Relaxed structures: amorphous SiO2/HfO2 with an oxide layer of 75% B and 25% Na

Each slab has the added oxide between SiO2 below and HfO2 above. Learned potentials melted, quenched and relaxed it. DFT then relaxed only its middle, for up to 12 steps.

A slab (B6Hf24Na2O106Si24), relaxed in r2SCAN:
162
Lattice="10.5 0 0 0 10.5 0 0 0 29" pbc="T T F"
O 6.786 10.088 5.467
O 1.712 0.873 5.596
O 9.535 0.22 5.673
O 4.285 0.281 5.661
O 4.627 8.132 5.727
O 7.779 2.079 6.027
O 3.583 2.873 6.019
O 4.343 5.45 5.974
O 2.183 6.984 6.042
Si 5.308 9.598 6.078
Si 8.001 0.454 6.205
Si 3.167 1.306 6.228
Si 0.483 0.132 6.407
Si 3.774 6.914 6.438
O 9.868 6.897 6.352
O 8.024 4.979 6.618
O 0.832 9.074 6.681
Si 4.42 4.039 6.802
Si 0.841 7.464 6.83
Si 7.532 3.424 6.95
O 5.934 3.531 7.009
Si 8.569 6.41 7.241
O 7.524 7.674 7.483
O 5.565 9.463 7.675
O 7.997 10.326 7.734
O 3.092 1.121 7.833
O 0.487 0.898 7.854
O 3.866 6.94 8.083
Si 7.041 9.083 8.237
O 8.294 2.97 8.302
O 3.903 4.361 8.316
O 1.005 6.893 8.354
Si 1.804 0.98 8.799
O 9.058 6.115 8.751
Si 3.947 5.738 9.189
Si 10.371 6.676 9.505
O 1.994 10.085 9.592
Si 8.304 2.446 9.813
O 6.892 8.96 9.836
O 1.805 2.189 9.868
O 5.334 5.918 10.043
O 7.037 1.47 10.167
O 9.616 1.568 10.161
O 10.231 8.151 10.164
O 2.795 5.611 10.322
O 4.305 9.264 10.597
O 0.1 5.675 10.756
Si 2.85 9.845 10.943
O 8.242 3.625 10.958
Si 5.838 9.068 11.073
Si 2.055 2.121 11.482
Si 5.587 6.158 11.645
Si 0.321 8.653 11.588
O 2.93 0.763 11.737
Si 9.863 1.125 11.715
O 1.963 8.714 11.717
Si 6.916 1.222 11.784
O 10.199 10.076 11.814
O 2.849 3.445 11.931
Si 2.907 5.06 11.865
O 5.919 7.707 11.922
O 6.193 10.321 12.038
O 0.604 2.035 12.225
O 6.809 5.304 12.211
Si 7.359 3.812 12.319
O 6.255 2.596 12.362
O 4.28 5.655 12.448
Si 0.195 5.955 12.359
O 8.419 1.232 12.457
O 10.403 7.525 12.682
O 1.724 5.663 12.774
O 9.675 5.045 13.148
O 7.998 3.659 13.847
B 9.101 4.439 14.227
Na 1.991 8.238 14.201
O 0.974 10.228 14.385
O 4.751 2.701 14.939
O 9.486 4.54 15.482
Na 9.359 10.038 15.525
B 1.489 0.075 15.554
Hf 6.512 2.91 15.64
O 1.18 3.784 15.658
O 2.261 1.214 15.879
O 7.411 1.187 15.931
Hf 3.08 3.135 15.942
O 3.56 5.099 15.909
O 6.911 4.907 15.978
O 2.404 7.27 16.092
O 7.057 7.385 16.081
B 0.22 4.547 16.155
B 6.658 6.173 16.445
B 3.112 6.193 16.545
O 1.265 9.841 16.735
O 0.339 5.329 17.279
O 6.12 2.873 17.605
O 8.743 9.697 17.724
O 3.502 2.529 17.756
O 6.151 6.117 17.801
O 8.598 2.737 17.877
O 8.716 6.211 17.917
O 3.357 6.361 17.914
B 10.072 6.354 17.855
O 3.618 9.654 17.852
O 6.246 9.695 17.854
Hf 7.407 0.873 17.953
Hf 2.212 8.18 18.027
Hf 2.252 0.78 18.066
Hf 7.312 8.002 18.148
Hf 7.5 4.462 18.345
O 0.212 7.493 18.295
O 0.898 2.124 18.546
O 1.291 9.748 19.177
Hf 4.719 2.76 19.408
Hf 9.863 9.434 19.4
Hf 4.871 9.729 19.424
O 6.004 1.061 19.474
Hf 9.812 2.616 19.468
Hf 4.655 6.116 19.469
O 5.85 7.883 19.56
O 6.013 4.425 19.663
O 8.861 0.833 19.753
O 3.453 0.945 19.834
O 8.758 4.312 19.88
O 3.516 4.405 19.91
O 3.318 7.904 19.855
O 8.498 8.084 19.855
O 4.613 2.66 21.548
O 9.864 2.656 21.544
O 4.614 6.159 21.546
O 9.863 6.155 21.544
O 4.613 9.657 21.547
O 9.862 9.655 21.545
O 2.085 2.656 21.743
O 7.335 2.656 21.741
O 2.085 6.158 21.741
O 7.334 6.156 21.74
O 2.085 9.658 21.742
O 7.334 9.656 21.74
Hf 3.197 0.907 22.031
Hf 8.447 0.906 22.026
Hf 3.198 4.409 22.03
Hf 8.448 4.406 22.027
Hf 3.199 7.908 22.029
Hf 8.447 7.907 22.027
Hf 0.61 2.656 23.13
Hf 5.862 2.656 23.132
Hf 0.61 6.155 23.13
Hf 5.861 6.155 23.13
Hf 0.611 9.655 23.131
Hf 5.861 9.655 23.131
O 4.564 0.909 23.505
O 9.813 0.909 23.502
O 4.564 4.413 23.506
O 9.814 4.408 23.503
O 4.564 7.909 23.506
O 9.813 7.907 23.502
O 1.756 0.905 23.554
O 7.006 0.906 23.553
O 1.754 4.406 23.552
O 7.006 4.405 23.552
O 1.756 7.907 23.554
O 7.007 7.905 23.55

A slab (B6Hf24Na2O106Si24), relaxed in r2SCAN:
162
Lattice="10.5 0 0 0 10.5 0 0 0 28" pbc="T T F"
O 9.969 1.146 5.149
O 10.209 9.089 5.061
O 5.078 9.391 5.126
O 7.659 10.104 5.051
O 5.818 1.536 5.166
O 4.571 6.675 5.242
O 2.568 8.235 5.261
O 1.618 2.688 5.412
Si 6.171 0 5.627
O 4.926 4.071 5.613
Si 9.177 10.267 5.582
O 2.42 5.132 5.653
Si 4.148 8.184 5.716
O 7.561 3.459 5.801
Si 1.2 8.951 5.775
O 1.77 10.483 5.787
Si 0.911 1.338 5.918
Si 6.017 2.934 6.005
Si 4.015 5.354 6.03
Si 1.333 4.062 6.246
O 10.188 4.301 6.253
Si 8.727 3.839 6.89
O 0.701 8.116 7.079
O 9.097 10.41 7.222
O 6.209 0.022 7.257
O 4.386 8.223 7.338
O 0.667 1.459 7.517
O 5.759 2.565 7.576
O 4.184 5.686 7.639
O 1.819 3.884 7.768
O 8.077 5.046 7.751
O 8.884 2.545 7.863
Si 9.695 1.157 8.107
Si 5.887 1.155 8.367
Si 4.749 7.035 8.399
O 1.81 6.384 8.629
O 6.361 6.863 8.609
Si 0.97 7.788 8.614
O 4.537 0.727 9.131
Si 1.632 4.84 9.089
Si 7.26 5.589 9.091
O 1.962 8.892 9.248
O 10.116 7.536 9.412
O 7.054 1.161 9.478
O 9.856 0.755 9.633
O 4.099 7.396 9.84
O 0.196 4.959 9.914
O 6.293 4.63 9.995
O 2.729 4.284 10.105
O 8.299 5.992 10.272
Si 9.86 6.279 10.408
Si 2.957 8.386 10.436
Si 4.211 0.597 10.706
O 3.143 1.744 11.022
Si 7.052 1.23 11.102
O 3.623 9.669 11.117
Si 9.867 0.415 11.208
Si 3.113 3.336 11.35
O 10.493 9.445 11.406
Si 6.182 4.058 11.533
O 5.581 0.709 11.6
O 7.158 2.759 11.567
O 2.024 7.682 11.552
O 8.296 0.392 11.677
O 4.613 3.748 11.749
O 10.144 6.837 11.934
O 0.192 1.55 11.973
Si 0.605 8.182 12.218
O 2.006 3.466 12.5
O 6.656 4.848 12.873
Si 1.004 2.342 13.161
Na 8.677 5.87 13.668
O 0.76 8.626 13.731
O 1.927 1.216 13.909
O 10.433 3.202 13.999
Na 4.644 0.906 14.191
B 6.532 4.207 14.199
O 5.632 9.013 14.293
O 8.053 8.997 14.279
O 5.4 3.219 14.364
B 6.869 8.385 14.463
O 7.751 3.971 14.82
O 3.344 9.238 14.83
O 6.899 7.079 14.869
B 4.487 8.568 14.94
B 4.605 4.15 15.018
Hf 1.452 10.065 14.973
O 5.529 5.232 15.065
O 10.151 0.803 15.189
O 3.333 4.177 15.406
O 7.647 1.185 15.463
Hf 9.162 2.648 15.476
B 5.853 6.516 15.639
O 4.63 7.419 15.769
Hf 8.803 9.964 15.851
O 0.2 9.137 16.371
O 4.635 0.504 16.707
O 0.251 3.319 16.74
O 2.257 0.121 16.913
Hf 1.992 4.425 16.888
O 0.934 6.14 16.876
O 7.048 9.656 16.977
Hf 6.464 1.397 17.139
O 6.221 6.404 17.057
B 3.603 10.26 17.139
O 5.476 3.058 17.351
O 8.425 2.453 17.524
O 3.721 9.053 17.831
O 2.728 3.014 18.042
O 3.587 5.535 18.032
Hf 4.553 7.305 17.972
O 9.265 10.352 17.97
Hf 0.721 9.968 18.2
O 8.944 5.001 18.404
Hf 0.005 6.454 18.533
Hf 9.995 3.011 18.602
O 8.742 7.685 18.555
Hf 7.404 6.149 18.66
Hf 4.364 3.706 18.75
Hf 7.678 9.55 18.817
O 6.607 0.831 19.071
O 0.621 1.298 19.103
O 0.829 4.647 19.13
O 6.16 7.982 19.133
O 0.938 8.196 19.127
O 6.076 4.805 19.264
O 4.723 2.906 20.795
O 9.972 2.904 20.791
O 4.726 6.404 20.794
O 9.977 6.407 20.793
O 4.726 9.907 20.795
O 9.975 9.909 20.794
O 2.001 2.906 20.993
O 7.251 2.905 20.99
O 2.004 6.404 20.991
O 7.254 6.405 20.988
O 2.004 9.906 20.991
O 7.252 9.905 20.998
Hf 0.89 1.154 21.276
Hf 6.14 1.155 21.28
Hf 0.89 4.655 21.278
Hf 6.139 4.655 21.277
Hf 0.892 8.155 21.277
Hf 6.141 8.155 21.279
Hf 3.475 2.905 22.382
Hf 8.727 2.904 22.378
Hf 3.478 6.404 22.381
Hf 8.726 6.404 22.379
Hf 3.477 9.905 22.38
Hf 8.73 9.904 22.382
O 10.022 4.655 22.748
O 10.024 8.156 22.75
O 2.332 1.155 22.804
O 4.774 1.157 22.753
O 7.584 1.157 22.806
O 10.025 1.156 22.751
O 2.331 4.656 22.806
O 4.773 4.654 22.751
O 7.582 4.655 22.801
O 2.334 8.156 22.803
O 4.774 8.153 22.752
O 7.583 8.152 22.805

A slab (B6Hf24Na2O106Si24), relaxed in r2SCAN:
162
Lattice="10.5 0 0 0 10.5 0 0 0 29" pbc="T T F"
O 7.376 3.233 5.211
O 6.539 0.26 5.619
Si 7.037 1.801 5.996
O 9.09 5.178 6.111
O 6.461 5.6 6.165
Si 7.638 4.477 6.252
O 8.537 1.467 6.524
O 4.227 7.091 6.625
O 10.352 9.984 6.58
O 5.668 2.308 6.736
O 6.605 8.215 6.683
O 0.634 2.072 6.804
O 10.481 7.232 6.839
Si 6.073 9.755 6.835
Si 5.798 6.813 6.994
O 4.453 9.65 6.972
Si 9.944 0.983 7.11
O 2.06 8.692 7.106
O 3.15 3.108 7.201
O 0.946 4.693 7.213
Si 10.15 5.696 7.236
Si 3.575 8.362 7.442
Si 0.469 8.68 7.356
Si 1.544 3.213 7.542
O 7.687 3.846 7.75
Si 4.573 2.698 7.861
O 6.627 10.364 8.251
O 5.784 6.479 8.601
O 9.738 0.863 8.711
O 9.519 5.755 8.729
O 4.537 1.378 8.817
O 5.279 3.87 8.776
O 0.088 8.867 8.938
O 3.736 7.984 9.031
O 1.504 2.949 9.129
Si 6.876 3.673 9.134
Si 5.978 0.838 9.383
O 6.954 2.119 9.637
Si 4.725 6.936 9.727
Si 10.381 10.296 9.756
O 1.29 0.489 10.212
O 7.626 4.581 10.221
Si 8.952 5.535 10.232
O 3.869 5.733 10.375
Si 1.692 2.041 10.486
O 5.798 10.487 10.709
O 5.495 7.717 10.886
O 8.403 6.886 10.954
O 9.43 10.145 11.047
O 3.18 2.078 11.14
O 10.089 4.951 11.209
O 0.739 2.711 11.611
Si 3.611 5.375 11.938
O 2.047 5.033 12.139
Si 0.646 4.218 12.188
Si 5.879 0.098 12.312
O 4.483 4.049 12.296
Si 3.988 2.504 12.484
Si 8.161 7.141 12.528
Si 5.231 7.78 12.48
Si 8.99 10.082 12.612
O 5.262 1.531 12.734
O 7.433 0.025 12.761
O 4.077 6.682 12.807
O 5.014 9.338 12.896
O 9.059 8.461 12.964
O 6.66 7.332 13.065
O 9.922 0.465 13.556
O 8.773 6.069 13.55
O 0.191 4.142 13.743
O 3.052 2.414 13.791
O 1.019 7.528 14.685
B 0.106 0.469 14.785
Na 8.26 4.217 14.807
Hf 9.672 7.254 14.934
O 1.29 10.304 14.89
B 0.684 4.505 15.005
Si 3.152 3.052 15.284
O 4.535 3.937 15.322
O 1.907 4.094 15.421
O 3.714 7.958 15.479
O 9.177 9.165 15.463
O 10.148 1.235 15.836
O 10.331 5.261 15.777
O 6.384 5.337 15.923
Hf 1.887 8.753 15.95
B 5.286 4.598 16.256
O 3.18 1.916 16.412
O 7.044 8.506 16.361
B 8.246 9.14 16.449
B 4.265 8.273 16.652
O 8.973 7.08 16.853
Hf 6.987 6.709 17.335
O 3.72 9.383 17.306
O 1.255 7.483 17.529
O 4.973 7.465 17.511
O 4.935 4.544 17.591
O 8.597 9.803 17.661
O 1.328 10.005 17.694
Hf 10.105 0.838 17.785
Na 3.13 6.057 17.834
O 1.372 4.742 17.955
O 8.314 5.13 18.047
Hf 10.293 5.938 17.997
Hf 3.013 0.865 18.102
O 8.93 2.244 18.394
O 5.118 0.388 18.566
O 1.18 1.856 18.56
O 6.819 7.777 19.169
B 6.167 0.909 19.253
O 3.442 2.431 19.302
Hf 1.394 8.676 19.333
Hf 4.735 8.787 19.281
O 6.41 2.259 19.373
Hf 8.26 3.724 19.446
O 10.051 7.514 19.444
Hf 1.627 3.591 19.463
Hf 4.901 3.803 19.454
O 3.155 7.681 19.536
Hf 8.511 8.849 19.503
O 10.154 10.15 19.826
O 10.154 4.616 19.853
O 3.016 10.139 19.86
O 6.891 10.404 19.922
O 6.588 4.844 19.971
O 3.222 4.868 19.954
O 1.415 3.714 21.563
O 4.909 3.715 21.562
O 8.412 3.719 21.557
O 1.409 8.965 21.56
O 4.918 8.966 21.558
O 8.408 8.967 21.56
O 8.412 0.995 21.744
O 1.411 0.99 21.76
O 4.914 0.99 21.753
O 1.414 6.24 21.755
O 4.912 6.242 21.751
O 8.411 6.242 21.753
Hf 3.162 5.125 22.047
Hf 6.661 5.127 22.043
Hf 10.161 5.128 22.043
Hf 3.161 10.377 22.043
Hf 6.664 10.375 22.042
Hf 10.159 10.377 22.044
Hf 1.412 2.463 23.147
Hf 4.914 2.459 23.145
Hf 8.412 2.461 23.139
Hf 1.412 7.711 23.143
Hf 4.913 7.711 23.142
Hf 8.411 7.712 23.144
O 3.161 3.753 23.521
O 6.66 3.752 23.513
O 10.16 3.755 23.514
O 3.162 9.004 23.512
O 6.661 9.003 23.518
O 10.157 9.004 23.515
O 3.163 1.312 23.57
O 6.666 1.31 23.567
O 10.157 1.313 23.57
O 3.163 6.563 23.571
O 6.66 6.561 23.57
O 10.162 6.563 23.569

A slab (B6Hf24Na2O106Si24), relaxed in r2SCAN:
162
Lattice="10.5 0 0 0 10.5 0 0 0 29" pbc="T T F"
O 6.931 1.698 5.398
O 6.355 4.455 5.627
O 7.755 9.486 5.622
O 8.863 3.273 5.747
O 6.727 7.056 5.897
Si 7.271 3.165 6.042
O 9.401 7.14 5.985
Si 6.895 0.259 6.199
O 0.881 2.665 6.235
O 5.298 10.439 6.202
O 4.234 6.1 6.312
Si 8.002 7.991 6.284
Si 5.842 5.8 6.443
O 1.516 6.285 6.45
O 3.029 1.208 6.82
O 3.01 3.944 6.842
Si 10.006 3.238 6.884
Si 2.876 5.554 7.036
Si 10.464 6.344 6.991
Si 2.219 2.569 7.154
O 10.113 4.796 7.33
Si 4.367 0.51 7.405
O 7.133 3.147 7.655
O 7.339 0.576 7.758
O 8.03 8.326 7.868
O 6.109 5.636 8.03
O 9.803 2.257 8.202
O 5.075 1.674 8.307
O 10.271 7.116 8.415
O 4.183 9.731 8.367
Si 6.678 1.872 8.525
O 2.779 5.827 8.635
O 1.797 2.549 8.734
Si 8.895 7.682 9.073
O 5.939 7.865 9.124
Si 0.406 1.919 9.339
Si 6.463 6.38 9.395
O 0.683 0.358 9.559
Si 4.793 8.853 9.633
O 8.062 6.415 9.653
Si 2.333 7.041 9.802
O 1.454 8.456 9.82
O 7.195 1.957 10.011
O 3.735 7.756 10.236
O 9.064 8.783 10.18
O 5.824 5.678 10.682
Si 1.195 9.811 10.697
O 5.565 9.775 10.717
O 0.085 2.568 10.767
O 1.454 6.161 10.83
Na 3.115 2.349 11.375
O 2.528 10.336 11.483
Si 6.946 2.267 11.572
O 5.62 3.235 11.603
Si 9.259 8.736 11.789
Si 5.354 4.815 11.93
O 9.993 4.777 11.923
O 0.042 9.745 11.883
O 8.273 2.948 12.147
Si 9.866 3.19 12.095
O 3.754 5.042 12.134
Si 0.417 6.067 12.085
Si 6.3 9.863 12.209
O 9.885 7.306 12.268
O 6.695 0.925 12.37
O 7.767 9.071 12.357
O 5.154 9.489 13.24
O 6.133 5.152 13.307
O 1.402 5.78 13.338
O 0.137 2.604 13.362
Hf 3.196 10.197 13.4
O 4.006 1.594 13.544
Si 2.881 5.189 13.543
O 2.87 3.629 14.018
B 4.008 2.821 14.07
O 2.868 8.388 14.175
O 1.631 0.575 14.258
B 5.855 4.559 14.515
Si 0.42 1.57 14.618
O 5.149 3.393 14.624
O 3.656 6.142 14.573
O 9.57 0.676 14.766
B 3.565 7.499 14.92
O 6.345 5.18 15.625
B 8.673 0.455 15.771
O 0.694 2.406 15.978
O 4.189 7.848 16.073
O 8.617 9.6 16.22
O 7.906 1.42 16.297
B 5.998 5.02 16.914
B 9.627 9.044 16.948
O 9.766 7.69 17.214
O 5.887 3.823 17.599
O 8.79 4.307 17.689
O 5.805 6.116 17.733
Na 7.461 7.767 17.715
O 0.039 9.811 17.655
Hf 1.003 2.485 17.914
O 2.73 3.729 17.891
O 2.636 1.221 17.973
Hf 7.815 2.519 17.986
O 2.337 6.441 18.003
Hf 4.153 7.56 18.003
O 5.994 1.368 18.172
O 9.619 1.735 18.282
Hf 4.273 2.427 18.434
O 2.671 8.903 18.383
Hf 0.88 7.88 18.494
O 5.389 8.886 18.705
O 8.019 9.412 19.135
O 0.627 4.005 19.297
Hf 2.435 5.044 19.436
Hf 9.579 0.068 19.499
Hf 9.25 4.983 19.479
Hf 6.298 10.406 19.526
Hf 6.029 5.084 19.615
Hf 2.389 10.47 19.578
O 4.329 3.837 19.837
O 7.583 3.795 19.806
O 0.908 1.306 19.939
O 4.243 6.435 19.9
O 7.725 6.365 19.894
O 0.587 6.454 19.918
O 4.219 1 19.99
O 7.843 1.258 20.013
O 0.689 9.223 19.986
O 2.504 0.045 21.639
O 6.007 0.046 21.639
O 9.502 0.04 21.636
O 2.499 5.294 21.637
O 6.005 5.296 21.634
O 9.508 5.289 21.635
O 2.505 2.571 21.828
O 6.004 2.572 21.825
O 9.504 2.565 21.831
O 2.505 7.82 21.828
O 6.004 7.822 21.826
O 9.506 7.817 21.828
Hf 0.755 1.452 22.12
Hf 4.254 1.455 22.12
Hf 7.753 1.452 22.121
Hf 0.754 6.7 22.121
Hf 4.253 6.706 22.117
Hf 7.753 6.704 22.116
Hf 2.504 4.038 23.219
Hf 6.004 4.039 23.216
Hf 9.504 4.037 23.219
Hf 2.505 9.287 23.221
Hf 6.005 9.289 23.219
Hf 9.504 9.286 23.219
O 0.752 0.077 23.591
O 4.255 0.08 23.591
O 7.755 0.079 23.595
O 0.756 2.887 23.646
O 4.255 2.889 23.645
O 7.751 2.89 23.646
O 0.752 5.328 23.596
O 4.253 5.33 23.587
O 7.754 5.331 23.587
O 0.755 8.136 23.647
O 4.255 8.138 23.647
O 7.753 8.138 23.642

A slab (B6Hf24Na2O106Si24), relaxed in r2SCAN:
162
Lattice="10.5 0 0 0 10.5 0 0 0 29" pbc="T T F"
O 0.493 5.216 5.381
O 2.573 7.153 5.569
O 10.473 7.84 5.824
O 10.097 2.412 5.985
Si 1.056 6.641 6.007
O 5.292 7.533 6.089
O 3.752 9.564 6.121
O 7.954 8.522 6.234
Si 0.107 3.94 6.373
O 7.368 5.939 6.449
Si 3.743 7.962 6.421
O 5.491 1.182 6.587
Si 6.806 7.455 6.704
O 10.063 10.273 6.711
Si 9.496 8.738 6.776
O 2.925 1.389 6.86
Si 4.159 0.345 7.013
O 8.011 1.134 7.121
Si 9.605 1.288 7.093
O 1.523 3.655 7.077
O 6.892 3.44 7.241
O 9.396 4.462 7.311
Si 6.64 1.864 7.519
Si 7.82 4.749 7.474
O 1.114 6.364 7.599
Si 2.595 2.684 7.751
O 3.295 7.754 7.986
O 3.906 3.559 8.07
O 6.683 7.696 8.316
O 9.544 8.254 8.338
O 5.128 5.672 8.538
O 4.412 10.347 8.55
O 10.08 1.79 8.587
Si 2.109 6.927 8.731
O 7.615 5.301 8.993
O 6.284 1.548 9.084
O 2.072 2.208 9.187
Si 4.027 4.717 9.191
Si 6.416 6.373 9.201
O 2.699 5.611 9.472
O 1.323 7.917 9.7
Si 5.142 0.646 9.837
Si 0.574 2.122 9.772
Si 10.205 7.996 9.795
O 0.227 3.523 10.495
O 4.486 4.139 10.614
O 9.714 6.689 10.606
O 4.225 1.593 10.842
O 6.227 6.624 10.751
O 9.872 9.184 10.775
O 0.384 0.989 10.881
O 5.802 10.08 10.859
O 8.178 0.423 11.448
Si 9.749 0.048 11.549
Si 3.942 3.006 11.625
O 2.375 3.32 11.999
Si 0.797 3.721 12
Si 6.949 9.995 12.026
Si 9.75 6.394 12.215
Si 6.871 6.872 12.203
O 7.346 8.415 12.187
O 0.338 5.193 12.463
O 8.181 5.922 12.52
O 0.015 2.738 13.033
O 4.758 3.235 13.022
O 10.123 0.06 13.116
O 5.653 6.443 13.203
O 10.145 7.577 13.215
O 6.579 0.002 13.49
Si 0.121 1.366 13.922
Na 8.463 3.958 14.105
B 5.119 7.238 14.185
O 1.594 1.09 14.45
O 4.542 1.112 14.442
O 3.77 7.124 14.519
Si 4.794 2.712 14.558
O 5.902 8.117 14.81
O 9.623 1.713 15.138
B 2.99 8.159 15.075
O 6.246 3.123 15.231
Hf 10.258 7.688 15.216
O 3.489 9.422 15.241
Hf 5.666 10.013 15.208
O 9.567 5.825 15.27
O 1.728 7.796 15.432
O 3.521 3.025 15.539
Hf 2.96 1.012 15.843
O 9.199 9.287 15.75
Na 2.899 5.295 15.918
B 6.752 3.218 16.548
O 7.124 10.219 16.548
B 8.46 10.035 16.583
O 8.14 3.41 16.652
O 7.072 6.019 16.848
O 4.664 0.462 16.926
Hf 9.941 2.1 17.028
Hf 8.913 5.444 17.101
O 4.792 5.416 17.201
B 5.8 6.372 17.174
O 0.135 3.982 17.337
O 1.469 1.126 17.36
O 10.036 7.269 17.376
O 5.505 7.656 17.544
O 9.068 0.328 17.608
O 5.966 3.108 17.64
Hf 5.238 0.555 18.85
Hf 4.742 4.212 18.822
O 2.71 4.6 18.778
O 2.966 7.015 18.851
O 9.403 2.357 19.054
O 9.232 5.496 19.131
B 2.344 5.878 19.104
Hf 2.169 0.613 19.242
O 3.838 1.93 19.192
O 3.658 9.721 19.15
Hf 0.136 4.022 19.348
Hf 4.746 7.847 19.333
Hf 10.152 7.803 19.296
O 6.812 1.599 19.645
O 8.781 9.114 19.579
Hf 8.563 0.6 19.677
O 5.605 5.793 19.721
O 0.987 9.352 19.739
O 1.109 5.93 19.79
O 6.1 9.353 19.804
O 1.224 2.28 19.904
O 4.921 0.514 21.445
O 10.171 0.511 21.441
O 4.921 4.017 21.448
O 10.172 4.012 21.438
O 4.92 7.513 21.448
O 10.17 7.511 21.438
O 2.201 0.51 21.645
O 7.45 0.51 21.632
O 2.202 4.009 21.642
O 7.451 4.01 21.633
O 2.201 7.512 21.643
O 7.447 7.508 21.64
Hf 1.088 2.26 21.927
Hf 6.336 2.259 21.923
Hf 1.088 5.76 21.923
Hf 6.334 5.758 21.931
Hf 1.087 9.259 21.926
Hf 6.336 9.26 21.925
Hf 3.675 0.51 23.033
Hf 8.922 0.508 23.024
Hf 3.673 4.01 23.034
Hf 8.924 4.007 23.023
Hf 3.673 7.51 23.035
Hf 8.925 7.506 23.024
O 4.971 2.263 23.4
O 7.777 2.257 23.447
O 10.219 2.263 23.398
O 4.971 5.761 23.41
O 10.22 5.757 23.395
O 4.972 9.262 23.404
O 7.779 9.261 23.447
O 10.22 9.256 23.398
O 2.528 2.26 23.459
O 2.528 5.761 23.454
O 7.778 5.756 23.452
O 2.529 9.261 23.458

A slab (B6Hf24Na2O106Si24), relaxed in r2SCAN:
162
Lattice="10.5 0 0 0 10.5 0 0 0 29" pbc="T T F"
O 1.396 0.926 5.462
O 4.021 1.155 5.504
O 2.792 8.955 5.509
O 6.609 2.054 5.657
O 0.823 3.657 5.767
Si 2.76 0.124 5.922
O 9.337 1.757 5.909
O 4.731 3.863 6.032
O 4.261 6.503 5.959
Si 0.438 2.083 6.152
Si 5.057 2.26 6.19
Si 2.963 7.455 6.34
O 1.676 6.366 6.356
O 9.622 5.495 6.569
Si 7.914 2.068 6.662
Si 0.707 5.04 6.706
Si 5.08 5.308 6.757
O 6.716 5.609 6.77
Si 8.201 5.135 7.339
O 8.079 3.522 7.367
O 2.84 0.066 7.541
O 0.707 1.94 7.734
O 5.08 1.998 7.803
O 3.342 8.028 7.817
O 7.493 1.018 7.853
O 5.368 9.921 8.116
O 1.086 4.467 8.218
O 4.499 5.243 8.286
Si 3.788 9.513 8.31
Si 6.01 0.874 8.532
O 8.447 5.785 8.796
Si 0.792 3.009 8.937
O 7.448 8.181 9.447
Si 4.143 5.954 9.716
O 9.99 2.653 9.83
Si 8.594 7.035 9.751
O 2.07 2.707 9.856
O 10.024 7.754 9.876
O 3.561 9.329 9.932
O 2.792 6.811 10.049
O 5.882 1.179 10.14
O 5.303 6.943 10.306
O 9.876 10.414 10.413
O 4.063 4.66 10.624
Si 6.661 7.628 10.79
Si 9.944 1.457 10.949
Si 2.862 8.207 10.912
Si 10.333 8.942 10.97
O 7.853 6.527 11.138
O 1.403 8.803 11.275
O 3.494 1.177 11.366
Si 2.209 2.157 11.377
Si 5.072 1.498 11.534
O 0.824 1.474 11.809
O 8.641 1.86 11.804
O 6.736 8.706 11.974
O 5.177 3.039 12.136
Si 3.967 4.14 12.12
O 2.549 3.413 12.337
O 3.595 7.844 12.344
O 9.468 8.61 12.299
O 5.625 0.623 12.764
B 8.541 2.625 12.934
Si 8.033 8.852 13
O 4.117 5.312 13.206
O 9.465 3.517 13.323
O 8.009 10.38 13.49
Si 4.088 6.911 13.602
O 7.422 2.407 13.716
Si 6.808 0.891 13.815
O 5.657 7.086 13.942
O 7.799 7.893 14.276
Na 6.217 4.304 14.394
O 0.79 2.872 14.566
B 10.052 3.456 14.615
B 6.493 7.81 14.786
O 3.209 7.121 14.914
O 3.061 2.458 15.178
O 6.341 0.725 15.341
B 1.891 3.198 15.315
O 9.411 3.936 15.695
O 6.097 8.38 15.909
O 5.095 3.361 16.13
Na 0.408 6.142 16.052
B 2.839 7.68 16.129
O 1.872 4.243 16.169
B 3.91 2.678 16.253
O 1.628 8.24 16.281
O 8.677 10.188 16.324
Si 7.394 0.615 16.575
O 7.743 2.046 17.239
O 3.618 7.678 17.284
O 3.468 2.319 17.524
Hf 9.14 3.54 17.736
O 0.362 2.449 17.803
O 5.697 6.301 17.817
Hf 5.519 8.545 17.859
O 6.705 10.406 17.888
Hf 5.479 4.189 17.968
O 0.389 10.334 18.042
O 3.611 4.915 18.122
O 0.153 5 18.061
Hf 9.076 9.298 18.087
O 3.831 10.031 18.093
Hf 1.911 3.8 18.222
O 7.475 4.641 18.163
Hf 1.994 9.075 18.218
O 10.347 7.812 18.274
O 7.571 8 18.46
O 5.562 2.485 19.157
Hf 3.815 1.122 19.398
Hf 7.095 6.314 19.44
Hf 0.318 1.279 19.467
Hf 7.152 1.287 19.519
O 8.961 2.439 19.531
Hf 0.305 6.349 19.544
Hf 3.815 6.418 19.476
O 2.103 7.586 19.522
O 2.088 2.373 19.683
O 5.25 7.802 19.716
O 8.89 10.365 19.818
O 2.026 10.384 19.949
O 1.929 5.104 19.962
O 5.452 5.099 20.018
O 8.964 5.632 20.021
O 5.505 0.119 20.076
O 0.215 1.118 21.622
O 3.724 1.118 21.625
O 7.214 1.118 21.625
O 0.219 6.369 21.622
O 3.723 6.367 21.624
O 7.217 6.368 21.624
O 0.219 3.838 21.812
O 3.721 3.837 21.814
O 7.223 3.838 21.816
O 0.215 9.089 21.826
O 3.718 9.088 21.823
O 7.213 9.087 21.824
Hf 1.97 4.952 22.1
Hf 5.471 4.955 22.1
Hf 8.97 4.953 22.102
Hf 1.966 10.2 22.107
Hf 5.466 10.205 22.112
Hf 8.963 10.201 22.109
Hf 0.217 2.365 23.206
Hf 3.719 2.366 23.207
Hf 7.219 2.367 23.209
Hf 0.215 7.612 23.212
Hf 3.717 7.613 23.212
Hf 7.213 7.612 23.213
O 1.967 1.066 23.579
O 5.467 1.07 23.588
O 8.964 1.067 23.581
O 1.968 3.508 23.625
O 5.469 3.512 23.627
O 8.971 3.51 23.631
O 1.966 6.313 23.578
O 5.468 6.315 23.582
O 8.967 6.315 23.58
O 1.966 8.756 23.635
O 5.464 8.759 23.641
O 8.963 8.756 23.636
